Relaxed structures: Pm-3m KZnF3(100) on P-4m2 CdZnTe2(001) [zincblende (100)]

5 cells of KZnF3(100) on 4 of CdZnTe2(001), with [02-1] along [010]; the film is strained by −1.8% and −1.8% in the plane and +1.7% along its normal. The learned potential PET-MAD placed the film on the substrate, for up to three pairs of terminations. DFT then relaxed up to 6 Å on each side of the interface, with the rest of the substrate held and the rest of the film rigid, and the same atoms of each slab alone.

The interface (16 Cd, 75 F, 25 K, 32 Te and 41 Zn atoms), relaxed in r2SCAN+rVV10:
189
Lattice="0 8.861 0 -8.861 0 0 0 0 57.6" pbc="T T F"
Te -2.208 0.237 6.88
Zn -6.643 2.222 6.875
Te -2.206 4.206 6.876
Te -6.639 4.668 6.88
Zn -2.213 6.652 6.875
Te -6.636 8.637 6.876
Cd -8.853 4.429 8.661
Cd -4.42 4.427 8.658
Cd -8.851 8.857 8.658
Cd -4.422 8.859 8.661
Te -8.853 2.212 10.402
Te -4.438 2.214 10.403
Te -4.422 6.643 10.402
Te -0.008 6.645 10.403
Zn -6.646 2.215 11.852
Zn -2.215 2.215 11.852
Zn -6.646 6.646 11.852
Zn -2.215 6.646 11.852
Te -6.646 0 13.315
Te -2.215 0 13.315
Te -6.646 4.431 13.315
Te -2.215 4.431 13.315
Cd -4.431 0 15.042
Cd 0 0 15.042
Cd -4.431 4.431 15.042
Cd 0 4.431 15.042
Te -4.431 2.215 16.77
Te 0 2.215 16.77
Te -4.431 6.646 16.77
Te 0 6.646 16.77
Zn -6.646 2.215 18.233
Zn -2.215 2.215 18.233
Zn -6.646 6.646 18.233
Zn -2.215 6.646 18.233
Te -6.646 0 19.696
Te -2.215 0 19.696
Te -6.646 4.431 19.696
Te -2.215 4.431 19.696
Cd -4.431 0 21.423
Cd 0 0 21.423
Cd -4.431 4.431 21.423
Cd 0 4.431 21.423
Te -4.431 2.215 23.15
Te 0 2.215 23.15
Te -4.431 6.646 23.15
Te 0 6.646 23.15
Zn -6.646 2.215 24.613
Zn -2.215 2.215 24.613
Zn -6.646 6.646 24.613
Zn -2.215 6.646 24.613
Te -2.275 0.008 26.075
Te -6.685 4.434 26.078
Te -2.181 4.426 26.078
Te -6.595 8.853 26.075
Cd -4.433 4.431 27.732
Cd -0.005 8.856 27.705
Cd -0.003 4.425 27.892
Cd -4.436 8.856 27.912
Te -8.238 2.115 29.482
Te -4.181 2.292 29.529
Te -4.702 6.564 29.535
Te -0.646 6.734 29.474
Zn -1.736 2.087 30.332
Zn -7.151 6.758 30.328
F -2.442 0.936 31.975
F -1.75 3.462 31.96
F -7.146 5.371 31.952
F -6.456 7.904 31.977
Zn -3.744 2.62 32.232
Zn -5.16 6.219 32.237
Zn -7.175 0.93 32.292
Zn -0.019 4.421 32.347
Zn -1.731 7.91 32.294
F -0.023 8.852 32.326
F -4.451 4.42 32.542
F -5.382 1.606 32.596
F -7.971 2.717 32.613
F -0.931 6.123 32.604
F -3.522 7.231 32.605
F -3.429 2.574 34.256
F -5.482 6.261 34.258
F -7.154 0.743 34.365
K -0.888 1.748 34.36
K -6.215 3.536 34.377
F -0.023 4.423 34.376
K -2.683 5.301 34.377
K -8.019 7.091 34.364
F -1.749 8.093 34.365
K -4.455 8.85 34.421
F -5.342 1.786 36.343
F -4.453 4.418 36.306
F -3.567 7.051 36.342
Zn -7.115 0.868 36.383
F -2.708 0.869 36.428
F -7.995 2.646 36.386
Zn -3.561 2.643 36.357
F -1.801 3.531 36.39
Zn -0.024 4.418 36.397
F -7.108 5.304 36.392
Zn -5.349 6.193 36.357
F -0.915 6.19 36.388
F -6.202 7.968 36.428
Zn -1.795 7.968 36.383
F -0.024 8.848 36.45
F -7.114 0.873 38.42
K -0.911 1.759 38.42
F -3.569 2.646 38.42
K -6.227 3.532 38.42
F -0.025 4.418 38.42
K -2.683 5.304 38.42
F -5.341 6.19 38.42
K -8 7.076 38.42
F -1.797 7.962 38.42
K -4.455 8.848 38.42
Zn -7.114 0.873 40.471
F -2.683 0.873 40.471
F -5.341 1.759 40.471
F -8 2.646 40.471
Zn -3.569 2.646 40.471
F -1.797 3.532 40.471
F -4.455 4.418 40.471
Zn -0.025 4.418 40.471
F -7.114 5.304 40.471
Zn -5.341 6.19 40.471
F -0.911 6.19 40.471
F -3.569 7.076 40.471
F -6.227 7.962 40.471
Zn -1.797 7.962 40.471
F -0.025 8.848 40.471
F -7.114 0.873 42.521
K -0.911 1.759 42.521
F -3.569 2.646 42.521
K -6.227 3.532 42.521
F -0.025 4.418 42.521
K -2.683 5.304 42.521
F -5.341 6.19 42.521
K -8 7.076 42.521
F -1.797 7.962 42.521
K -4.455 8.848 42.521
Zn -7.114 0.873 44.571
F -2.683 0.873 44.571
F -5.341 1.759 44.571
F -8 2.646 44.571
Zn -3.569 2.646 44.571
F -1.797 3.532 44.571
F -4.455 4.418 44.571
Zn -0.025 4.418 44.571
F -7.114 5.304 44.571
Zn -5.341 6.19 44.571
F -0.911 6.19 44.571
F -3.569 7.076 44.571
F -6.227 7.962 44.571
Zn -1.797 7.962 44.571
F -0.025 8.848 44.571
F -7.115 0.872 46.615
K -0.912 1.756 46.587
F -3.57 2.644 46.615
K -6.228 3.528 46.587
F -0.026 4.417 46.615
K -2.684 5.3 46.587
F -5.342 6.189 46.615
K -8 7.072 46.587
F -1.798 7.961 46.615
K -4.456 8.845 46.587
F -2.684 0.874 48.632
F -5.343 1.756 48.631
F -8 2.646 48.632
F -1.798 3.528 48.631
F -4.456 4.418 48.632
F -7.115 5.3 48.631
F -0.912 6.19 48.632
F -3.57 7.073 48.631
F -6.228 7.963 48.632
F -0.026 8.845 48.631
Zn -7.117 0.873 48.674
Zn -3.572 2.645 48.674
Zn -0.028 4.417 48.674
Zn -5.345 6.189 48.674
Zn -1.8 7.962 48.674
K -0.911 1.759 50.55
K -6.228 3.531 50.55
K -2.683 5.303 50.55
K -8 7.076 50.55
K -4.455 8.848 50.55
F -7.118 0.873 50.695
F -3.574 2.645 50.695
F -0.029 4.417 50.695
F -5.346 6.189 50.695
F -1.802 7.961 50.695

The strained slab of Pm-3m KZnF3(100) alone (75 F, 25 K and 25 Zn atoms), relaxed in r2SCAN+rVV10:
125
Lattice="0 8.861 0 -8.861 0 0 0 0 32" pbc="T T F"
F -2.689 0.869 6.779
F -5.347 1.755 6.78
F -8.006 2.641 6.779
F -1.803 3.527 6.779
F -4.461 4.413 6.779
F -7.12 5.3 6.778
F -0.917 6.186 6.779
F -3.575 7.072 6.779
F -6.233 7.958 6.779
F -0.031 8.844 6.779
Zn -7.12 0.869 6.868
Zn -3.575 2.641 6.868
Zn -0.03 4.413 6.868
Zn -5.347 6.186 6.868
Zn -1.803 7.958 6.868
K -0.915 1.755 8.808
K -6.232 3.527 8.808
K -2.688 5.299 8.808
K -8.005 7.072 8.809
K -4.46 8.845 8.809
F -7.12 0.87 8.868
F -3.575 2.642 8.868
F -0.03 4.414 8.868
F -5.348 6.185 8.868
F -1.803 7.958 8.868
Zn -7.119 0.87 10.913
F -2.689 0.87 10.898
F -5.347 1.756 10.897
F -8.005 2.642 10.898
Zn -3.575 2.642 10.913
F -1.803 3.528 10.897
F -4.461 4.414 10.898
Zn -0.03 4.414 10.913
F -7.12 5.301 10.898
Zn -5.347 6.186 10.913
F -0.916 6.186 10.897
F -3.575 7.072 10.897
F -6.234 7.958 10.898
Zn -1.803 7.958 10.913
F -0.031 8.845 10.897
F -7.118 0.87 12.946
K -0.916 1.756 12.946
F -3.574 2.642 12.946
K -6.232 3.528 12.946
F -0.03 4.414 12.946
K -2.688 5.301 12.946
F -5.346 6.187 12.946
K -8.005 7.073 12.946
F -1.802 7.959 12.946
K -4.46 8.845 12.946
Zn -7.118 0.87 14.996
F -2.688 0.87 14.996
F -5.346 1.756 14.996
F -8.005 2.642 14.996
Zn -3.574 2.642 14.996
F -1.802 3.528 14.996
F -4.46 4.414 14.996
Zn -0.03 4.414 14.996
F -7.118 5.301 14.996
Zn -5.346 6.187 14.996
F -0.916 6.187 14.996
F -3.574 7.073 14.996
F -6.232 7.959 14.996
Zn -1.802 7.959 14.996
F -0.03 8.845 14.996
F -7.118 0.87 17.047
K -0.916 1.756 17.047
F -3.574 2.642 17.047
K -6.232 3.528 17.047
F -0.03 4.414 17.047
K -2.688 5.301 17.047
F -5.346 6.187 17.047
K -8.005 7.073 17.047
F -1.802 7.959 17.047
K -4.46 8.845 17.047
Zn -7.118 0.87 19.097
F -2.688 0.87 19.097
F -5.346 1.756 19.097
F -8.005 2.642 19.097
Zn -3.574 2.642 19.097
F -1.802 3.528 19.097
F -4.46 4.414 19.097
Zn -0.03 4.414 19.097
F -7.118 5.301 19.097
Zn -5.346 6.187 19.097
F -0.916 6.187 19.097
F -3.574 7.073 19.097
F -6.232 7.959 19.097
Zn -1.802 7.959 19.097
F -0.03 8.845 19.097
F -7.12 0.869 21.14
K -0.917 1.752 21.113
F -3.575 2.641 21.14
K -6.233 3.525 21.113
F -0.031 4.413 21.14
K -2.689 5.297 21.113
F -5.347 6.186 21.14
K -8.005 7.069 21.113
F -1.803 7.958 21.14
K -4.461 8.841 21.113
Zn -7.122 0.869 23.2
F -2.689 0.87 23.157
F -5.347 1.753 23.157
F -8.005 2.643 23.157
Zn -3.577 2.642 23.2
F -1.803 3.525 23.157
F -4.461 4.415 23.157
Zn -0.033 4.414 23.2
F -7.12 5.297 23.157
Zn -5.349 6.186 23.2
F -0.916 6.187 23.157
F -3.575 7.069 23.157
F -6.233 7.959 23.157
Zn -1.805 7.958 23.2
F -0.031 8.841 23.157
K -0.916 1.756 25.076
K -6.233 3.528 25.076
K -2.688 5.3 25.076
K -8.005 7.072 25.076
K -4.46 8.845 25.076
F -7.123 0.869 25.221
F -3.579 2.641 25.221
F -0.034 4.414 25.221
F -5.351 6.186 25.221
F -1.807 7.958 25.221

The interface (16 Cd, 75 F, 25 K, 32 Te and 41 Zn atoms), relaxed in r2SCAN+rVV10:
189
Lattice="0 8.861 0 -8.861 0 0 0 0 57.6" pbc="T T F"
Te -2.208 0.237 6.616
Zn -6.643 2.222 6.611
Te -2.206 4.206 6.612
Te -6.639 4.668 6.616
Zn -2.213 6.652 6.611
Te -6.636 8.637 6.612
Cd -8.853 4.429 8.397
Cd -4.42 4.427 8.394
Cd -8.851 8.857 8.394
Cd -4.422 8.859 8.397
Te -8.853 2.212 10.138
Te -4.438 2.214 10.139
Te -4.422 6.643 10.138
Te -0.008 6.645 10.139
Zn -6.646 2.215 11.588
Zn -2.215 2.215 11.588
Zn -6.646 6.646 11.588
Zn -2.215 6.646 11.588
Te -6.646 0 13.051
Te -2.215 0 13.051
Te -6.646 4.431 13.051
Te -2.215 4.431 13.051
Cd -4.431 0 14.779
Cd 0 0 14.779
Cd -4.431 4.431 14.779
Cd 0 4.431 14.779
Te -4.431 2.215 16.506
Te 0 2.215 16.506
Te -4.431 6.646 16.506
Te 0 6.646 16.506
Zn -6.646 2.215 17.969
Zn -2.215 2.215 17.969
Zn -6.646 6.646 17.969
Zn -2.215 6.646 17.969
Te -6.646 0 19.432
Te -2.215 0 19.432
Te -6.646 4.431 19.432
Te -2.215 4.431 19.432
Cd -4.431 0 21.159
Cd 0 0 21.159
Cd -4.431 4.431 21.159
Cd 0 4.431 21.159
Te -4.431 2.215 22.887
Te 0 2.215 22.887
Te -4.431 6.646 22.887
Te 0 6.646 22.887
Zn -6.646 2.215 24.349
Zn -2.215 2.215 24.349
Zn -6.646 6.646 24.349
Zn -2.215 6.646 24.349
Te -2.203 0.009 25.785
Te -6.648 4.433 25.839
Te -2.206 4.42 25.789
Te -6.674 8.855 25.835
Cd -4.399 0.014 27.502
Cd -4.382 4.337 27.536
Cd -0.053 0.079 27.58
Cd -0.037 4.395 27.558
Zn -6.586 6.659 29.11
Te -4.134 6.63 29.246
Te -4.704 2.17 29.287
Te -0.175 6.649 29.302
Te -8.783 2.238 29.369
Zn -2.333 2.14 30.167
F -2.421 2.054 32.134
F -6.105 0.221 32.581
K -5.31 2.991 32.637
F -7.843 3.896 32.597
K -1.591 4.816 32.604
F -4.344 5.591 32.592
F -0.775 7.394 32.607
K -3.476 8.183 32.606
K -8.645 1.113 32.674
K -6.98 6.488 32.698
F -1.685 0.315 34.535
F -4.281 1.2 34.466
F -0.79 2.921 34.515
F -3.394 3.798 34.488
Zn -6.068 0.282 34.565
F -6.966 2.056 34.628
Zn -2.535 2.06 34.6
Zn -7.867 3.833 34.575
Zn -4.309 5.586 34.57
F -2.542 6.483 34.633
Zn -0.776 7.388 34.584
F -6.081 4.707 34.682
F -8.757 5.603 34.667
F -5.182 7.377 34.665
F -7.857 8.264 34.679
F -6.039 0.314 36.621
K -8.728 1.168 36.645
F -2.551 2.061 36.622
K -5.211 2.947 36.643
F -7.893 3.803 36.626
K -1.651 4.728 36.642
F -4.284 5.561 36.625
K -6.968 6.488 36.643
F -0.794 7.408 36.63
K -3.43 8.245 36.641
Zn -6.084 0.285 38.666
F -1.654 0.285 38.666
F -4.312 1.171 38.666
F -6.97 2.057 38.666
Zn -2.54 2.057 38.666
F -0.767 2.943 38.666
Zn -7.856 3.829 38.666
F -3.426 3.829 38.666
F -6.084 4.715 38.666
F -8.742 5.601 38.666
Zn -4.312 5.601 38.666
F -2.54 6.487 38.666
F -5.198 7.373 38.666
Zn -0.767 7.373 38.666
F -7.856 8.26 38.666
F -6.084 0.285 40.717
K -8.742 1.171 40.717
F -2.54 2.057 40.717
K -5.198 2.943 40.717
F -7.856 3.829 40.717
K -1.654 4.715 40.717
F -4.312 5.601 40.717
K -6.97 6.487 40.717
F -0.767 7.373 40.717
K -3.426 8.26 40.717
Zn -6.084 0.285 42.767
F -1.654 0.285 42.767
F -4.312 1.171 42.767
F -6.97 2.057 42.767
Zn -2.54 2.057 42.767
F -0.767 2.943 42.767
Zn -7.856 3.829 42.767
F -3.426 3.829 42.767
F -6.084 4.715 42.767
F -8.742 5.601 42.767
Zn -4.312 5.601 42.767
F -2.54 6.487 42.767
F -5.198 7.373 42.767
Zn -0.767 7.373 42.767
F -7.856 8.26 42.767
F -6.084 0.285 44.818
K -8.742 1.171 44.818
F -2.54 2.057 44.818
K -5.198 2.943 44.818
F -7.856 3.829 44.818
K -1.654 4.715 44.818
F -4.312 5.601 44.818
K -6.97 6.487 44.818
F -0.767 7.373 44.818
K -3.426 8.26 44.818
Zn -6.087 0.286 46.854
F -1.655 0.286 46.859
F -4.312 1.17 46.861
F -6.972 2.058 46.859
Zn -2.542 2.058 46.854
F -0.768 2.942 46.861
Zn -7.859 3.83 46.854
F -3.428 3.83 46.859
F -6.085 4.714 46.861
F -8.744 5.603 46.859
Zn -4.314 5.602 46.854
F -2.54 6.486 46.861
F -5.2 7.375 46.859
Zn -0.77 7.374 46.854
F -7.857 8.258 46.861
F -6.087 0.284 48.895
F -2.542 2.056 48.895
F -7.859 3.829 48.895
F -4.314 5.601 48.895
F -0.77 7.373 48.895
K -8.745 1.171 48.956
K -5.2 2.943 48.956
K -1.656 4.715 48.956
K -6.973 6.487 48.956
K -3.428 8.259 48.956
Zn -6.089 0.286 50.901
Zn -2.544 2.058 50.901
Zn -7.861 3.83 50.901
Zn -4.316 5.603 50.901
Zn -0.772 7.375 50.901
F -1.658 0.287 50.98
F -4.316 1.172 50.977
F -6.974 2.059 50.98
F -0.771 2.944 50.977
F -3.43 3.831 50.98
F -6.088 4.716 50.977
F -8.747 5.603 50.98
F -2.543 6.488 50.977
F -5.202 7.375 50.98
F -7.86 8.26 50.977

The strained slab of Pm-3m KZnF3(100) alone (75 F, 25 K and 25 Zn atoms), relaxed in r2SCAN+rVV10:
125
Lattice="0 8.861 0 -8.861 0 0 0 0 32" pbc="T T F"
F -6.091 0.281 6.782
F -2.546 2.053 6.782
F -7.863 3.825 6.782
F -4.318 5.597 6.782
F -0.774 7.37 6.782
K -8.746 1.167 6.926
K -5.202 2.939 6.926
K -1.657 4.711 6.926
K -6.974 6.484 6.926
K -3.429 8.256 6.926
Zn -6.09 0.281 8.803
F -1.658 0.281 8.843
F -4.315 1.164 8.843
F -6.974 2.053 8.843
Zn -2.545 2.053 8.803
F -0.771 2.937 8.843
Zn -7.862 3.825 8.803
F -3.43 3.826 8.843
F -6.087 4.709 8.843
F -8.746 5.598 8.843
Zn -4.317 5.598 8.803
F -2.543 6.481 8.843
F -5.202 7.37 8.843
Zn -0.773 7.37 8.803
F -7.86 8.253 8.843
F -6.088 0.281 10.861
K -8.744 1.167 10.888
F -2.543 2.053 10.861
K -5.2 2.939 10.888
F -7.86 3.825 10.861
K -1.655 4.711 10.888
F -4.315 5.597 10.861
K -6.972 6.483 10.888
F -0.771 7.369 10.861
K -3.427 8.255 10.888
Zn -6.087 0.282 12.905
F -1.656 0.282 12.905
F -4.315 1.168 12.905
F -6.973 2.054 12.905
Zn -2.542 2.054 12.905
F -0.77 2.94 12.905
Zn -7.859 3.826 12.905
F -3.429 3.826 12.905
F -6.087 4.712 12.905
F -8.745 5.598 12.905
Zn -4.315 5.598 12.905
F -2.542 6.484 12.905
F -5.201 7.37 12.905
Zn -0.77 7.37 12.905
F -7.859 8.257 12.905
F -6.087 0.282 14.955
K -8.745 1.168 14.955
F -2.542 2.054 14.955
K -5.201 2.94 14.955
F -7.859 3.826 14.955
K -1.656 4.712 14.955
F -4.315 5.598 14.955
K -6.973 6.484 14.955
F -0.77 7.37 14.955
K -3.429 8.257 14.955
Zn -6.087 0.282 17.005
F -1.656 0.282 17.005
F -4.315 1.168 17.005
F -6.973 2.054 17.005
Zn -2.542 2.054 17.005
F -0.77 2.94 17.005
Zn -7.859 3.826 17.005
F -3.429 3.826 17.005
F -6.087 4.712 17.005
F -8.745 5.598 17.005
Zn -4.315 5.598 17.005
F -2.542 6.484 17.005
F -5.201 7.37 17.005
Zn -0.77 7.37 17.005
F -7.859 8.257 17.005
F -6.087 0.282 19.056
K -8.745 1.168 19.056
F -2.542 2.054 19.056
K -5.201 2.94 19.056
F -7.859 3.826 19.056
K -1.656 4.712 19.056
F -4.315 5.598 19.056
K -6.973 6.484 19.056
F -0.77 7.37 19.056
K -3.429 8.257 19.056
Zn -6.089 0.282 21.092
F -1.658 0.283 21.098
F -4.315 1.167 21.099
F -6.975 2.055 21.098
Zn -2.545 2.055 21.092
F -0.771 2.939 21.099
Zn -7.862 3.827 21.092
F -3.43 3.827 21.098
F -6.088 4.711 21.099
F -8.747 5.599 21.098
Zn -4.317 5.599 21.092
F -2.543 6.483 21.099
F -5.203 7.372 21.098
Zn -0.773 7.371 21.092
F -7.86 8.255 21.099
F -6.09 0.281 23.134
F -2.545 2.053 23.134
F -7.862 3.825 23.134
F -4.317 5.598 23.134
F -0.773 7.37 23.134
K -8.748 1.167 23.194
K -5.203 2.94 23.194
K -1.659 4.712 23.194
K -6.976 6.484 23.194
K -3.431 8.256 23.194
Zn -6.091 0.283 25.139
Zn -2.547 2.055 25.139
Zn -7.864 3.827 25.139
Zn -4.319 5.6 25.139
Zn -0.775 7.372 25.139
F -1.661 0.283 25.218
F -4.319 1.169 25.215
F -6.977 2.056 25.218
F -0.774 2.941 25.215
F -3.433 3.828 25.218
F -6.091 4.713 25.215
F -8.749 5.6 25.218
F -2.546 6.485 25.215
F -5.205 7.372 25.218
F -7.863 8.257 25.215
